Relaxed crystal structures

NdPtSn (Pnma), relaxed in r2SCAN:
{"group": "Pnma", "cell": {"a": 7.466, "b": 4.626, "c": 8.061}, "sites": [["Nd", "4c", 0.0126, 0.25, 0.1956], ["Pt", "4c", 0.2908, 0.25, 0.9095], ["Sn", "4c", 0.1766, 0.25, 0.5842]]}

NdMgSn (Pnma), relaxed in r2SCAN:
{"group": "Pnma", "cell": {"a": 7.787, "b": 4.596, "c": 9.059}, "sites": [["Nd", "4c", 0.0212, 0.25, 0.1768], ["Sn", "4c", 0.2728, 0.25, 0.881], ["Mg", "4c", 0.1515, 0.25, 0.5649]]}

NdCdSn (Pnma), relaxed in r2SCAN:
{"group": "Pnma", "cell": {"a": 7.572, "b": 4.665, "c": 9.047}, "sites": [["Nd", "4c", 0.0125, 0.25, 0.1945], ["Sn", "4c", 0.2714, 0.25, 0.9028], ["Cd", "4c", 0.1714, 0.25, 0.5825]]}

MgNiSn (Pnma), relaxed in r2SCAN:
{"group": "Pnma", "cell": {"a": 6.529, "b": 3.914, "c": 8.259}, "sites": [["Mg", "4c", 0.014, 0.25, 0.1817], ["Ni", "4c", 0.2871, 0.25, 0.8493], ["Sn", "4c", 0.1725, 0.25, 0.5537]]}

ZrSnSb (Pnma), relaxed in PBEsol:
{"group": "Pnma", "cell": {"a": 7.268, "b": 3.905, "c": 9.853}, "sites": [["Sb", "4c", 0.0764, 0.25, 0.1472], ["Zr", "4c", 0.2387, 0.25, 0.8352], ["Sn", "4c", 0.1304, 0.25, 0.5469]]}

TiSnSb (Pnma), relaxed in PBEsol:
{"group": "Pnma", "cell": {"a": 7.088, "b": 3.807, "c": 9.416}, "sites": [["Sb", "4c", 0.0614, 0.25, 0.154], ["Ti", "4c", 0.2463, 0.25, 0.8348], ["Sn", "4c", 0.136, 0.25, 0.5479]]}

MgNiSn (Pnma), relaxed in r2SCAN:
{"group": "Pnma", "cell": {"a": 8.437, "b": 4.282, "c": 6.133}, "sites": [["Mg", "4c", 0.3891, 0.25, 0.2125], ["Ni", "4c", 0.1123, 0.25, -0.018], ["Sn", "4c", 0.3513, 0.25, 0.7212]]}

YCdSn (Pnma), relaxed in PBEsol:
{"group": "Pnma", "cell": {"a": 7.239, "b": 4.526, "c": 8.9}, "sites": [["Y", "4c", 0.0149, 0.25, 0.193], ["Sn", "4c", 0.2669, 0.25, 0.899], ["Cd", "4c", 0.1733, 0.25, 0.583]]}

SmCdSn (Pnma), relaxed in PBEsol:
{"group": "Pnma", "cell": {"a": 7.34, "b": 4.595, "c": 8.886}, "sites": [["Sm", "4c", 0.0121, 0.25, 0.1963], ["Sn", "4c", 0.2697, 0.25, 0.9022], ["Cd", "4c", 0.1752, 0.25, 0.5827]]}

SmCdSn (Pnma), relaxed in r2SCAN:
{"group": "Pnma", "cell": {"a": 7.468, "b": 4.617, "c": 9.031}, "sites": [["Sm", "4c", 0.0139, 0.25, 0.1943], ["Sn", "4c", 0.2689, 0.25, 0.9018], ["Cd", "4c", 0.171, 0.25, 0.5833]]}

SmCdSn (P-62m), relaxed in r2SCAN:
{"group": "P-62m", "cell": {"a": 7.795, "c": 4.475}, "sites": [["Sm", "3g", 0.5982, 0, 0.5], ["Cd", "3f", 0.2526, 0, 0], ["Sn", "2c", "1/3", "2/3", 0], ["Sn", "1b", 0, 0, 0.5]]}
